Relaxed structures: I41/amd Mo2N(100) on I-42m Ag2ZnSnS4(110)

3 cells of Mo2N(100) on 2 of Ag2ZnSnS4(110), with [001] along [1-10]; the film is strained by −2.6% and −4.8% in the plane and +2.5% along its normal. The learned potential PET-MAD placed the film on the substrate, for up to three pairs of terminations. DFT then relaxed up to 6 Å on each side of the interface, with the rest of the substrate held and the rest of the film rigid, and the same atoms of each slab alone.

The interface (24 Ag, 72 Mo, 36 N, 48 S, 12 Sn and 12 Zn atoms), relaxed in r2SCAN+rVV10:
204
Lattice="4.1291 6.5093 0 -10.2614 6.5093 0 0 0 50.4" pbc="T T F"
S -2.106 5.607 7.37
S -5.172 12.116 7.37
Ag -7.15 5.733 8.229
Ag 0.045 5.733 8.229
S -0.127 2.399 9.22
S -3.194 8.908 9.22
Sn -10.139 6.487 9.36
Sn -2.944 6.487 9.36
S -5.221 5.526 9.551
S 1.974 5.526 9.551
Zn 1.781 3.29 9.989
Zn -1.285 9.799 9.989
Ag -1.337 3.268 11.248
Ag -4.404 9.777 11.248
S -3.872 2.481 11.44
Ag -6.733 6.434 11.418
Ag 0.463 6.434 11.418
S -6.938 8.99 11.44
S -1.947 5.736 11.476
S -5.013 12.245 11.476
Zn 0 0 13.366
S -0.175 2.336 13.366
Sn -5.131 3.255 13.366
Sn 2.065 3.255 13.366
S -5.254 5.672 13.366
S 1.942 5.672 13.366
Zn -3.066 6.509 13.366
S -3.241 8.845 13.366
S -9.08 5.76 15.245
S -1.885 5.76 15.245
S -3.949 2.505 15.342
Ag -1.533 3.255 15.293
Ag -6.664 6.509 15.293
Ag 0.531 6.509 15.293
S -7.016 9.015 15.342
Ag -4.599 9.764 15.293
Sn 0 0 17.221
S -0.123 2.417 17.221
Zn -5.131 3.255 17.221
Zn 2.065 3.255 17.221
S -5.306 5.59 17.221
S 1.89 5.59 17.221
Sn -3.066 6.509 17.221
S -3.189 8.927 17.221
S -3.949 2.505 19.099
Ag -1.533 3.255 19.148
Ag -6.664 6.509 19.148
Ag 0.531 6.509 19.148
S -7.016 9.015 19.099
Ag -4.599 9.764 19.148
S -9.08 5.76 19.196
S -1.885 5.76 19.196
Zn 0 0 21.075
S -0.175 2.336 21.075
Sn -5.131 3.255 21.075
Sn 2.065 3.255 21.075
S -5.254 5.672 21.075
S 1.942 5.672 21.075
Zn -3.066 6.509 21.075
S -3.241 8.845 21.075
Ag -1.533 3.255 23.002
S -9.08 5.76 22.953
S -1.885 5.76 22.953
Ag -6.664 6.509 23.002
Ag 0.531 6.509 23.002
Ag -4.599 9.764 23.002
S -3.949 2.505 23.05
S -7.016 9.015 23.05
Sn 0 0 24.929
S -0.123 2.417 24.929
Zn -5.131 3.255 24.929
Zn 2.065 3.255 24.929
S -5.306 5.59 24.929
S 1.89 5.59 24.929
Sn -3.066 6.509 24.929
S -3.189 8.927 24.929
Ag -1.909 3.038 26.573
S -1.767 5.569 26.734
Ag -6.737 6.758 26.719
S -0.069 8.669 26.85
S -6.956 9.196 26.8
S -9.097 5.787 26.914
Ag -4.454 9.764 26.965
Ag 0.791 6.233 27.109
S -5.489 5.015 28.177
Zn -3.326 5.94 28.351
Zn 0.182 0.384 28.73
S 0.117 2.73 28.703
S -3.628 8.277 28.848
Sn -1.228 9.228 29.08
Sn -7.701 9.885 29.086
Ag -2.502 2.105 29.232
S 2.167 6.069 29.226
Ag -5.373 6.684 29.966
S -2.269 4.677 30.191
S -8.245 6.333 30.279
Mo -0.267 3.053 31.102
N 0.737 4.721 31.85
N -3.147 9.929 31.798
Mo 1.944 6.566 31.903
N -2.515 7.149 31.893
N 0.214 7.645 31.856
Mo -1.363 8.898 31.944
N -5.904 9.393 31.885
N -6.573 12.086 31.897
Mo -2.734 2.898 31.988
Mo -6.205 5.094 32.021
Mo -3.664 5.415 32.023
Mo -0.934 5.824 32
Mo -9.634 7.441 31.975
Mo -7.001 7.644 32.033
Mo -4.227 8.231 31.976
Mo -7.769 10.266 31.998
Mo -4.822 11.131 31.98
Mo -1.249 1.625 33.989
Mo -4.672 3.773 34.043
Mo 0.951 5.068 33.987
Mo -2.442 7.261 33.996
Mo 0.187 7.63 33.99
Mo -5.893 9.405 34.036
Mo -3.246 9.809 34.035
Mo -6.692 11.948 33.998
N -2.861 2.867 34.125
N -6.272 5.055 34.083
N -3.566 5.514 34.116
Mo -5.154 6.794 34.081
N -9.72 7.197 34.081
N -6.998 7.662 34.1
Mo -8.621 8.931 34.138
N -0.142 3.351 34.222
Mo -1.743 4.575 34.178
Mo -8.113 5.95 34.154
Mo 2.01 6.749 36.143
N 0.915 5.027 36.226
N -2.514 7.181 36.246
N 0.202 7.669 36.248
Mo -1.416 8.906 36.216
N -5.922 9.369 36.24
N -3.223 9.845 36.234
Mo -4.832 11.095 36.222
N -6.634 12.023 36.245
Mo -2.833 2.893 36.302
Mo -0.199 3.282 36.298
Mo -6.256 5.08 36.309
Mo -3.607 5.436 36.285
Mo -0.895 5.953 36.269
Mo -9.667 7.249 36.306
Mo -7.031 7.642 36.289
Mo -4.315 8.116 36.286
Mo -7.733 10.307 36.292
Mo -1.254 1.603 38.397
Mo -4.674 3.773 38.397
Mo -1.759 4.589 38.392
Mo 0.953 5.082 38.396
Mo -8.095 5.943 38.397
Mo -5.179 6.759 38.392
Mo -2.468 7.252 38.396
Mo 0.16 7.618 38.399
Mo -8.6 8.929 38.392
Mo -5.888 9.422 38.396
Mo -3.261 9.787 38.399
Mo -6.681 11.957 38.399
N -2.857 2.86 38.54
N -0.161 3.329 38.546
N -6.277 5.03 38.54
N -3.582 5.499 38.546
N -9.698 7.199 38.54
N -7.002 7.668 38.546
N 0.934 5.052 40.534
N -2.487 7.222 40.534
N 0.174 7.639 40.544
N -5.907 9.392 40.534
N -3.246 9.809 40.544
N -6.667 11.978 40.544
Mo -0.942 5.876 40.576
Mo 2.054 6.818 40.572
Mo -4.362 8.046 40.576
Mo -1.367 8.988 40.572
Mo -7.783 10.215 40.576
Mo -4.787 11.158 40.572
Mo -2.83 2.903 40.695
Mo -0.191 3.28 40.699
Mo -6.251 5.073 40.695
Mo -3.611 5.45 40.699
Mo -9.671 7.243 40.695
Mo -7.032 7.62 40.699
Mo 0.977 5.121 42.572
Mo -2.443 7.291 42.572
Mo 0.129 7.565 42.578
Mo -5.864 9.461 42.572
Mo -3.291 9.734 42.578
Mo -6.712 11.904 42.578
Mo -1.174 1.73 42.72
Mo -4.595 3.899 42.72
Mo -1.846 4.448 42.718
Mo -8.015 6.069 42.72
Mo -5.266 6.618 42.718
Mo -8.687 8.788 42.718
N -2.962 2.693 43.076
N -0.061 3.482 43.077
N -6.383 4.863 43.076
N -3.482 5.652 43.077
N -9.803 7.033 43.076
N -6.902 7.822 43.077

The strained slab of I41/amd Mo2N(100) alone (72 Mo and 36 N atoms), relaxed in r2SCAN+rVV10:
108
Lattice="4.1291 6.5093 0 -10.2614 6.5093 0 0 0 25.6" pbc="T T F"
N 0.872 4.911 7.1
N -2.548 7.081 7.101
N 0.315 7.814 7.108
N -5.969 9.25 7.1
N -3.106 9.983 7.108
N -6.526 12.153 7.108
Mo -2.745 2.989 7.466
Mo -0.195 3.228 7.468
Mo -6.165 5.159 7.466
Mo -3.615 5.397 7.468
Mo -0.794 6.065 7.454
Mo 1.978 6.655 7.454
Mo -9.586 7.329 7.466
Mo -7.036 7.567 7.468
Mo -4.215 8.235 7.454
Mo -1.442 8.825 7.454
Mo -7.635 10.405 7.454
Mo -4.862 10.995 7.454
N -2.817 2.877 9.508
N -0.126 3.338 9.512
N -6.237 5.047 9.508
Mo 0.989 5.096 9.514
N -3.546 5.508 9.512
N -9.658 7.217 9.508
Mo -2.431 7.266 9.514
Mo 0.198 7.629 9.517
N -6.967 7.678 9.512
Mo -5.852 9.435 9.514
Mo -3.223 9.798 9.517
Mo -6.643 11.968 9.517
Mo -1.239 1.583 9.59
Mo -4.659 3.753 9.59
Mo -1.704 4.63 9.586
Mo -8.08 5.923 9.59
Mo -5.125 6.8 9.586
Mo -8.545 8.97 9.585
N 0.959 5.049 11.644
N -2.461 7.218 11.644
N -5.882 9.388 11.644
Mo -0.874 5.939 11.72
Mo 2.058 6.78 11.708
N 0.224 7.67 11.653
Mo -4.295 8.108 11.72
Mo -1.363 8.95 11.708
N -3.196 9.84 11.653
Mo -7.715 10.278 11.72
Mo -4.783 11.119 11.708
N -6.617 12.01 11.653
Mo -2.792 2.915 11.752
Mo -0.153 3.295 11.754
Mo -6.213 5.085 11.752
Mo -3.574 5.465 11.754
Mo -9.633 7.255 11.752
Mo -6.994 7.634 11.754
Mo -1.726 4.596 13.848
Mo -5.146 6.765 13.848
Mo -8.567 8.935 13.848
Mo -1.221 1.61 13.852
Mo -4.641 3.78 13.852
Mo 0.986 5.089 13.851
Mo -8.062 5.949 13.852
Mo -2.435 7.258 13.851
Mo 0.193 7.624 13.855
Mo -5.855 9.428 13.851
Mo -3.228 9.794 13.855
Mo -6.648 11.964 13.855
N -2.824 2.867 13.995
N -0.128 3.336 14.001
N -6.244 5.036 13.995
N -3.549 5.505 14.001
N -9.665 7.206 13.995
N -6.969 7.675 14.001
N 0.966 5.059 15.99
Mo -0.909 5.882 16.031
Mo 2.087 6.825 16.027
N -2.454 7.229 15.99
N 0.207 7.646 15.999
Mo -4.329 8.052 16.031
Mo -1.334 8.995 16.027
N -5.874 9.398 15.99
N -3.213 9.815 15.999
Mo -7.75 10.222 16.031
Mo -4.754 11.165 16.027
N -6.634 11.985 15.999
Mo -2.797 2.91 16.15
Mo -0.158 3.287 16.154
Mo -6.218 5.08 16.15
Mo -3.578 5.456 16.154
Mo -9.638 7.249 16.15
Mo -6.999 7.626 16.154
Mo 1.01 5.128 18.028
Mo -2.41 7.298 18.028
Mo 0.162 7.571 18.034
Mo -5.831 9.467 18.028
Mo -3.258 9.741 18.034
Mo -6.679 11.911 18.034
Mo -1.141 1.736 18.175
Mo -4.562 3.906 18.175
Mo -1.813 4.455 18.173
Mo -7.982 6.076 18.175
Mo -5.233 6.625 18.173
Mo -8.654 8.794 18.173
N -2.929 2.7 18.532
N -0.028 3.489 18.533
N -6.35 4.869 18.532
N -3.449 5.659 18.533
N -9.77 7.039 18.532
N -6.869 7.828 18.533
